Relaxed surfaces of N2H14HgC4Br4 (P21/c)

Miller indices refer to the conventional cell with roughly a = 9.3 Å, b = 8.0 Å, c = 8.3 Å, beta = 102.5°. A slab's termination, or an adsorbate's site, needn't be the most stable one. Unless it was free, the lattice is the bulk crystal's, which may come from another functional.

A (001) slab (16 Br, 16 C, 56 H, 4 Hg and 8 N atoms), relaxed in r2SCAN+rVV10:
100
Lattice="8.0385 0 0 0 9.2594 0 0 0 30.4131" pbc="T T F"
Br 5.242 1.158 7.416
H 4.28 5.027 7.362
H 2.721 4.412 7.952
C 3.669 4.86 8.249
H 5.145 7.33 8.402
H 4.568 2.979 8.529
Br 7.75 4.174 8.535
H 2.749 6.756 8.457
Hg 7.555 1.663 8.91
C 3.444 6.139 9.034
H 4.052 0.287 9.106
N 4.376 3.844 9.081
C 4.736 6.903 9.323
Br 0.363 8.543 9.262
H 5.295 4.169 9.399
H 5.507 6.228 9.709
H 2.707 8.752 9.734
H 3.802 3.574 9.896
N 3.664 9.071 9.949
H 2.934 5.89 9.972
C 4.586 7.979 10.376
H 5.542 8.46 10.577
H 3.565 0.523 10.684
Br 2.022 2.527 11.094
H 8.035 6.031 11.15
H 4.197 7.575 11.31
Br 6.151 1.909 11.42
H 1.487 5.352 11.827
H 7.733 3.851 12.098
C 0.515 5.776 12.076
H 6.984 8.09 12.304
H 1.392 7.637 12.522
N 7.782 4.668 12.721
Br 4.445 5.237 12.732
H 7.935 1.089 12.848
H 6.803 4.925 12.931
C 0.661 6.972 12.995
Hg 3.898 2.668 13.18
C 7.39 7.713 13.249
H 1.284 0.437 13.554
H 0.215 4.361 13.588
Br 3.593 0.073 13.717
N 0.301 0.714 13.72
H 6.637 7.033 13.66
H 1.107 6.651 13.943
C 7.502 8.851 14.242
H 0.338 1.487 14.397
H 6.522 0.02 14.451
Br 1.879 3.471 15.086
H 3.931 6.955 15.232
H 7.951 8.529 15.182
Br 5.898 2.754 15.327
H 4.357 4.738 16.016
H 2.502 6.205 15.962
C 3.482 6.633 16.171
H 5.126 8.834 16.47
N 4.32 5.511 16.693
Br 7.612 6.152 16.696
H 4.234 1.864 16.825
H 2.617 8.451 16.754
H 5.304 5.788 16.86
Hg 7.918 3.557 17.233
C 3.371 7.771 17.164
C 4.68 8.512 17.419
H 2.783 1.3 17.482
H 3.916 5.136 17.565
Br 0.426 0.988 17.682
N 3.763 1.557 17.692
H 5.412 7.848 17.891
H 2.965 7.394 18.109
C 4.534 0.448 18.337
H 3.714 2.374 18.316
H 5.506 0.873 18.586
Br 2.132 4.316 18.993
H 0.178 7.91 19.103
H 4.016 0.194 19.263
Br 6.041 3.698 19.319
H 7.584 5.702 19.729
H 1.523 7.024 19.836
C 0.566 7.505 20.037
H 6.954 0.335 20.441
H 7.821 2.651 20.517
N 7.684 6.413 20.464
H 6.726 6.732 20.679
H 1.488 9.256 20.704
H 1.276 2.055 21.014
C 0.717 8.582 21.09
Br 4.382 6.941 21.151
N 0.357 2.381 21.332
H 0.033 5.938 21.307
C 7.463 0.086 21.379
Hg 3.536 4.562 21.503
Br 3.731 2.051 21.878
H 0.549 3.246 21.885
H 1.125 8.154 22.011
H 6.768 8.728 21.956
C 7.688 1.365 22.164
H 6.74 1.812 22.461
Br 1.223 5.067 22.998
H 0.261 1.198 23.052

A (001) slab (16 Br, 16 C, 56 H, 4 Hg and 8 N atoms), relaxed in r2SCAN+rVV10 with the first 52 atoms held:
100
Lattice="8.0385 0 0 0 9.2594 0 0 0 30.8512" pbc="T T F"
H 8.037 6.779 11.303
H 4.018 5.148 11.375
Br 5.889 1.002 11.522
H 2.546 4.438 12.051
H 4.391 2.961 12.256
C 3.516 4.865 12.3
H 5.112 7.124 12.577
H 2.634 6.703 12.787
N 4.31 3.752 12.907
Br 7.628 4.339 12.919
H 4.194 0.149 13.003
H 5.281 4.028 13.127
C 3.367 6.036 13.247
Hg 0 1.779 13.382
C 4.671 6.78 13.518
H 2.758 8.788 13.638
H 3.845 3.408 13.761
Br 0.411 8.477 13.846
N 3.729 9.064 13.858
H 5.405 6.113 13.978
H 2.927 5.693 14.188
H 3.648 0.596 14.509
C 4.522 7.951 14.465
H 5.492 8.378 14.714
Br 2.149 2.555 15.243
H 4.021 7.668 15.389
H 0.001 6.038 15.462
Br 6.168 1.891 15.608
H 1.473 5.328 16.138
H 7.667 3.85 16.342
C 0.503 5.754 16.386
H 6.946 8.013 16.663
H 1.386 7.593 16.873
N 7.748 4.642 16.993
Br 4.43 5.229 17.005
H 7.864 1.039 17.09
H 6.777 4.917 17.213
C 0.652 6.926 17.333
Hg 4.019 2.668 17.469
C 7.386 7.669 17.604
H 1.262 0.418 17.724
H 0.174 4.297 17.848
Br 3.609 0.107 17.932
N 0.291 0.694 17.944
H 6.653 7.002 18.064
H 1.093 6.582 18.274
H 0.372 1.485 18.595
C 7.535 8.841 18.551
H 6.566 0.008 18.8
Br 1.87 3.444 19.329
H 4.018 6.927 19.548
H 8.037 8.557 19.476
Br 1.357 0.657 7.326
H 0.042 4.237 7.349
H 1.55 3.627 8.039
C 0.579 4.056 8.281
H 7.077 6.471 8.413
H 0.029 2.09 8.524
Br 4.516 3.227 8.479
H 1.462 5.946 8.588
Hg 3.599 0.908 8.995
N 7.865 2.986 9.011
H 6.843 3.13 9.03
H 0.336 8.657 9.035
C 0.737 5.313 9.108
C 7.474 6.07 9.352
Br 3.843 7.67 9.549
H 6.704 5.396 9.743
H 1.5 7.917 9.916
H 0.179 2.873 9.971
N 0.52 8.244 9.965
H 1.197 5.046 10.068
C 7.616 7.169 10.382
H 6.664 7.651 10.597
H 0.513 9.019 10.642
Br 2.024 1.725 11.27
Br 6.043 2.721 19.581
H 4.532 4.687 20.209
H 2.645 6.055 20.254
C 3.597 6.537 20.469
H 5.216 8.66 20.783
H 4.198 1.573 20.88
N 4.539 5.461 20.886
H 5.519 5.789 20.935
H 2.685 8.31 21.108
Br 7.862 6.035 21.302
C 3.455 7.635 21.499
C 4.756 8.393 21.743
H 2.824 1.316 21.821
N 3.846 1.46 21.84
H 4.355 5.049 21.816
Hg 7.619 3.538 21.857
H 4.048 2.356 22.327
H 5.482 7.76 22.263
Br 0.497 1.219 22.372
H 3.058 7.234 22.438
C 4.598 0.39 22.57
H 5.57 0.819 22.812
H 4.061 0.209 23.502
Br 5.376 3.789 23.525

A (010) slab (16 Br, 16 C, 56 H, 4 Hg and 8 N atoms), relaxed in r2SCAN+rVV10:
100
Lattice="8.3641 0 0 -1.9689 9.0477 0 0 0 29.9381" pbc="T T F"
Br 2.718 0.37 7.295
H 5.152 3.082 7.627
H 3.649 4.945 7.63
H 2.685 3.5 7.876
Br 5.835 6.913 8.072
H 3.216 6.928 8.279
C 3.42 4.156 8.353
H 1.103 5.494 8.536
H 1.771 7.746 8.469
C 4.72 3.411 8.571
Hg 0.435 0.101 8.794
H 3.871 1.536 8.913
N 2.43 7.082 8.922
H 5.457 4.033 9.079
Br -0.213 2.568 9.261
C 1.774 5.803 9.338
N 4.52 2.186 9.399
H 5.407 1.69 9.563
C 2.826 4.75 9.631
H 2.854 7.564 9.737
H 2.356 3.967 10.232
H 1.178 6.044 10.217
H 4.15 2.395 10.346
H 3.608 5.193 10.259
Br -0.077 8.546 11.123
Br 4.255 8.83 11.054
H 5.653 6.179 11.441
H 6.813 4.074 11.552
H -0.254 2.202 11.714
H -0.402 5.352 11.927
C 7.088 4.814 12.311
C 5.913 5.766 12.416
Br 3.884 2.615 12.624
H 0.812 1.369 12.651
N -0.009 1.987 12.693
H 5.031 5.28 12.837
H -1.343 7.469 12.901
Hg 2.191 9.031 12.972
H 7.586 1.443 13.114
H 1.137 3.701 13.06
Br 2.215 6.388 13.328
N 6.221 6.942 13.287
H 5.421 7.588 13.319
C 0.281 3.202 13.516
C 7.447 4.121 13.623
H 6.585 3.564 14.007
H 6.421 6.684 14.27
H -0.66 4.859 14.389
H 0.576 2.831 14.497
Br 6.277 0.308 14.907
Br 2.095 0.308 15.031
H 4.758 2.831 15.441
H 3.522 4.859 15.549
H 2.239 6.684 15.669
H 2.403 3.564 15.931
C 3.265 4.121 16.315
C 4.463 3.202 16.422
Br 6.397 6.388 16.61
H 1.239 7.588 16.619
N 2.039 6.942 16.651
H 3.404 1.443 16.824
H 5.319 3.701 16.878
H 2.839 7.469 17.037
Hg 6.373 9.031 16.966
H 0.849 5.28 17.101
N 4.173 1.987 17.245
H 4.995 1.369 17.287
Br -0.298 2.615 17.315
C 1.731 5.766 17.522
C 2.906 4.814 17.627
H 3.78 5.352 18.011
H 3.928 2.202 18.224
H 2.631 4.074 18.386
H 1.471 6.179 18.497
Br 4.105 8.546 18.815
Br 0.073 8.83 18.884
H -0.032 2.395 19.592
H 6.538 3.967 19.706
H -0.574 5.193 19.679
H 5.36 6.044 19.721
H -1.328 7.564 20.201
C 7.008 4.75 20.307
H 1.225 1.69 20.375
N 0.338 2.186 20.539
C 5.956 5.803 20.6
Br 3.969 2.568 20.677
H 1.275 4.033 20.859
H -0.311 1.536 21.025
N 6.612 7.082 21.016
Hg 4.617 0.101 21.144
C 0.538 3.411 21.367
H 5.285 5.494 21.402
H 5.953 7.746 21.469
C -0.762 4.156 21.585
H -0.966 6.928 21.659
Br 1.653 6.913 21.866
H 6.867 3.5 22.062
H 0.97 3.082 22.311
H -0.533 4.945 22.308
Br 6.9 0.37 22.643

A (011) slab (16 Br, 16 C, 56 H, 4 Hg and 8 N atoms), relaxed in r2SCAN+rVV10 with the first 29 atoms held:
100
Lattice="9.2594 0 0 1.7785 11.4636 0 0 0 25.2119" pbc="T T F"
C 4.112 3.277 10.533
C 2.197 1.599 10.564
H 6.741 2.576 10.553
N 1.085 2.588 10.704
H 3.445 4.12 10.733
H 1.183 7.392 10.688
C 4.258 8.816 10.723
H 7.01 9.522 10.883
H 9.553 2.181 11.218
H 1.36 3.426 11.242
C 3.087 8.036 11.281
H 4.456 2.915 11.507
H 2.481 1.292 11.569
H 3.37 7.025 11.571
H 4.925 9.002 11.569
H 2.66 8.539 12.147
Br 6.699 11.316 12.411
Br 7.594 2.708 12.801
Hg 8.37 5.542 13.029
Br 5.809 6.16 12.996
Hg 9.259 11.274 13.029
Br 1.672 4.923 13.061
Br 9.147 8.375 13.256
Br 2.561 11.231 13.646
H 4.821 2.545 13.91
H 2.556 2.081 14.489
H 4.111 4.058 14.486
H 5 9.792 14.488
H 3.025 8.168 14.55
Br 9.007 8.069 6.92
Br 5.957 0.369 7.095
Br 3.238 10.689 7.117
Hg 10.112 11.191 7.241
Br 8.99 3.137 7.469
Hg 9.547 5.661 7.516
Br 2.88 5.634 8.068
H 6.53 8.601 8.105
H 4.994 4.116 8.74
H 4.314 7.987 8.727
H 3.027 2.535 8.814
H 5.809 10.031 8.851
C 6.126 9.003 9.032
H 6.084 1.954 9.14
H 7.17 3.181 9.061
H 2.277 7.361 9.452
H 4.033 1.323 9.595
N 6.382 2.813 9.618
C 4.992 8.155 9.566
H 8.053 9.609 9.621
C 5.286 3.826 9.748
C 3.367 2.17 9.791
H 0.739 2.885 9.778
H 5.37 7.17 9.862
H 1.767 0.739 10.05
H 1.638 8.838 10.004
N 7.269 9.059 9.996
Br 8.398 5.858 10.165
H 7.617 8.106 10.194
Br 10.028 11.114 10.195
H 5.731 4.684 10.251
N 1.978 7.905 10.286
H 3.901 9.805 10.407
H 6.012 7.677 14.615
H 0.523 1.888 14.849
C 4.401 3.053 14.779
H 7.179 8.691 15.172
C 3.228 2.269 15.335
H 6.316 3.668 15.286
H 9.948 8.385 15.307
H 4.025 7.021 15.429
N 6.243 8.336 15.39
C 3.328 7.853 15.548
C 5.252 9.463 15.503
H 9.115 3.259 15.583
H 3.571 1.283 15.668
N 9.425 2.279 15.731
N 5.517 3.229 15.757
H 1.817 6.346 15.811
Br 8.342 5.396 15.918
H 8.599 1.692 15.95
H 5.77 10.279 16.007
Br 8.675 11.458 16.031
H 5.836 2.321 16.121
H 2.187 3.986 16.131
H 6.265 7.75 16.24
C 2.159 7.26 16.294
N 10.218 8.162 16.291
C 4.022 9.005 16.26
H 3.359 9.874 16.336
C 2.449 2.97 16.445
H 5.271 3.916 16.531
H 9.423 7.644 16.683
C 1.18 2.225 16.826
H 10.339 9.047 16.784
H 1.374 1.169 17.027
H 3.057 3.085 17.346
H 2.42 7.031 17.327
H 4.3 8.695 17.272
H 0.71 2.668 17.703
Br 4.979 5.714 17.679

A (100) slab (16 Br, 16 C, 56 H, 4 Hg and 8 N atoms), relaxed in r2SCAN+rVV10 with the first 50 atoms held:
100
Lattice="8.0385 0 0 0 8.3641 0 0 0 32.2354" pbc="T T F"
C 0.652 2.986 11.928
C 3.367 7.168 11.928
H 6.653 3.717 12.009
H 5.405 7.899 12.009
H 0.001 0.969 12.398
H 4.018 5.151 12.398
H 1.093 3.833 12.464
H 2.927 8.015 12.464
C 0.503 1.812 12.872
C 3.516 5.994 12.872
H 1.473 1.478 13.236
H 2.546 5.66 13.236
Br 4.43 2.305 13.517
Br 7.628 6.487 13.517
H 6.777 2.442 13.865
H 5.281 6.624 13.865
N 7.748 2.168 14.088
N 4.31 6.35 14.088
H 0.174 2.93 14.606
H 3.845 7.112 14.606
H 7.667 1.364 14.723
H 4.391 5.546 14.723
Br 2.149 0.014 15.754
Br 1.87 4.196 15.754
Hg 4.019 2.213 16.118
Hg 0 6.395 16.118
Br 6.168 0.23 16.481
Br 5.889 4.412 16.481
H 0.372 3.062 17.513
H 3.648 7.245 17.513
H 7.864 1.496 17.629
H 4.194 5.679 17.629
N 0.291 2.258 18.147
N 3.729 6.44 18.147
H 1.262 1.985 18.37
H 2.758 6.167 18.37
Br 3.609 2.121 18.719
Br 0.411 6.304 18.719
H 6.566 2.948 19
H 5.492 7.13 19
C 7.535 2.615 19.364
C 4.522 6.797 19.364
H 6.946 0.594 19.771
H 8.037 3.458 19.837
H 5.112 4.776 19.771
H 4.021 7.64 19.837
H 1.386 0.71 20.227
H 2.634 4.892 20.227
C 7.386 1.44 20.307
C 4.671 5.622 20.307
Br 4.172 6.644 6.557
Br 6.556 2.535 7.416
Hg 5.053 4.503 7.385
H 3.937 8.023 8.548
H 0.085 4.062 8.568
H 3.546 1.259 8.77
H 0.531 5.666 8.956
N 3.606 0.349 9.236
N 0.441 4.687 9.302
H 2.619 0.082 9.486
Br 0.445 7.986 9.466
H 1.397 4.379 9.557
Br 3.634 3.9 9.687
H 5.506 0.768 9.988
H 6.573 5.036 10.063
C 4.535 0.49 10.401
C 7.542 4.737 10.466
H 6.977 2.655 10.636
H 5.099 6.789 10.679
H 4.157 1.326 10.989
H 7.901 5.55 11.095
H 1.384 2.678 11.175
H 2.627 6.873 11.178
C 7.401 3.452 11.255
C 4.664 7.612 11.256
C 0.644 0.996 20.979
C 3.382 5.157 20.981
H 6.646 1.735 21.058
H 3.882 3.059 21.14
H 5.403 5.93 21.06
H 0.138 7.283 21.246
H 1.079 1.819 21.557
H 2.957 5.954 21.599
C 3.523 3.872 21.769
C 0.516 8.118 21.834
H 2.554 3.572 22.172
H 1.487 7.84 22.247
Br 7.653 4.709 22.549
H 6.638 0.162 22.75
H 5.416 4.23 22.679
Br 4.465 0.622 22.769
N 4.46 3.921 22.933
N 7.625 8.259 22.999
H 4.55 2.943 23.28
H 7.565 7.35 23.465
H 7.956 0.586 23.688
H 4.105 4.546 23.668
Br 2.537 6.074 24.82
Hg 1.034 4.106 24.85
Br 0.153 1.964 25.679

A (001) slab (24 Br, 24 C, 84 H, 6 Hg and 12 N atoms), relaxed in r2SCAN+rVV10 with the first 60 atoms held:
150
Lattice="8.0385 0 0 0 9.2594 0 0 0 38.586" pbc="T T F"
C 7.535 8.841 14.246
H 0.372 1.485 14.29
H 6.566 0.008 14.495
Br 1.87 3.444 15.024
H 4.018 6.927 15.243
H 8.037 8.557 15.17
Br 5.889 2.78 15.389
H 2.546 6.217 15.919
H 4.391 4.74 16.123
C 3.516 6.644 16.167
H 5.112 8.902 16.444
H 2.634 8.482 16.654
N 4.31 5.531 16.774
Br 7.628 6.118 16.786
H 4.194 1.928 16.871
H 5.281 5.807 16.994
C 3.367 7.815 17.114
Hg 0 3.557 17.25
C 4.671 8.559 17.385
H 2.758 1.308 17.505
H 3.845 5.186 17.629
Br 0.411 0.996 17.713
N 3.729 1.583 17.725
H 5.405 7.892 17.845
H 2.927 7.471 18.055
C 4.522 0.471 18.332
H 3.648 2.375 18.376
H 5.492 0.897 18.581
Br 2.149 4.334 19.11
H 4.021 0.187 19.257
H 0.001 7.816 19.329
Br 6.168 3.67 19.476
H 1.473 7.106 20.005
H 7.667 5.629 20.21
C 0.503 7.533 20.254
H 6.946 0.532 20.531
H 1.386 0.112 20.741
N 7.748 6.42 20.861
Br 4.43 7.007 20.873
H 7.864 2.817 20.957
H 6.777 6.696 21.081
C 0.652 8.704 21.201
Hg 4.019 4.446 21.336
C 7.386 0.188 21.472
H 1.262 2.197 21.592
H 0.174 6.076 21.715
Br 3.609 1.885 21.8
N 0.291 2.473 21.812
H 6.653 8.781 21.932
H 1.093 8.361 22.142
C 7.535 1.36 22.419
H 0.372 3.264 22.463
H 6.566 1.787 22.667
Br 1.87 5.223 23.197
H 8.037 1.077 23.343
H 4.018 8.705 23.416
Br 5.889 4.559 23.562
H 2.546 7.995 24.091
H 4.391 6.518 24.296
C 3.516 8.422 24.34
H 4.309 5.001 7.344
Br 5.264 1.141 7.401
H 2.742 4.388 7.915
C 3.685 4.837 8.224
H 2.759 6.732 8.418
H 5.149 7.319 8.379
H 4.586 2.959 8.52
Br 7.768 4.158 8.52
Hg 7.581 1.649 8.889
C 3.451 6.118 9.002
H 4.068 0.274 9.09
N 4.381 3.822 9.069
C 4.74 6.885 9.297
Br 0.372 8.526 9.261
H 5.291 4.152 9.406
H 5.513 6.211 9.68
H 2.715 8.741 9.706
H 3.792 3.55 9.874
H 2.935 5.871 9.937
N 3.673 9.055 9.929
C 4.585 7.956 10.356
H 5.543 8.431 10.567
H 3.572 0.504 10.667
Br 2.04 2.51 11.089
H 8.023 6.037 11.141
H 4.188 7.548 11.284
Br 6.155 1.89 11.395
H 1.476 5.344 11.8
H 7.732 3.836 12.055
C 0.505 5.764 12.061
H 6.933 8.02 12.358
H 1.378 7.618 12.527
N 7.774 4.646 12.688
Br 4.453 5.217 12.709
H 7.896 1.033 12.779
H 6.792 4.898 12.896
C 0.657 6.943 13
Hg 3.953 2.648 13.187
C 7.388 7.673 13.293
H 1.278 0.409 13.448
N 0.302 0.688 13.645
H 0.206 4.33 13.553
Br 3.611 0.056 13.688
H 6.664 6.994 13.755
H 1.121 6.607 13.935
H 5.14 1.397 24.651
H 2.644 1.009 24.831
N 4.321 7.315 24.941
Br 7.631 7.947 24.898
H 4.225 3.673 25.033
H 5.298 7.594 25.138
C 3.368 0.331 25.293
Hg 7.972 5.356 25.399
C 4.676 1.06 25.586
H 2.773 3.106 25.69
H 3.877 6.971 25.807
Br 0.434 2.786 25.877
N 3.755 3.358 25.898
H 5.397 0.385 26.059
H 2.914 9.242 26.228
C 4.524 2.239 26.525
H 3.713 4.168 26.531
H 5.496 2.659 26.786
Br 2.136 6.113 27.191
H 0.169 0.455 27.302
H 4.004 1.966 27.445
Br 6.059 5.494 27.497
H 7.591 7.5 27.919
H 1.524 8.831 28.019
C 0.566 0.047 28.23
H 6.954 2.132 28.649
H 7.811 4.454 28.712
N 7.692 8.208 28.657
H 1.494 1.792 28.906
H 6.734 8.522 28.88
H 1.272 3.852 29.18
C 0.72 1.118 29.289
Br 4.391 8.737 29.325
N 0.361 4.181 29.517
H 0.049 7.73 29.496
C 7.47 1.885 29.584
Hg 3.562 6.354 29.697
Br 3.749 3.845 30.066
H 0.567 5.044 30.066
H 1.13 0.685 30.207
H 6.778 1.271 30.168
C 7.705 3.167 30.362
H 6.761 3.615 30.671
H 0.29 3.003 31.242
Br 1.245 6.862 31.185
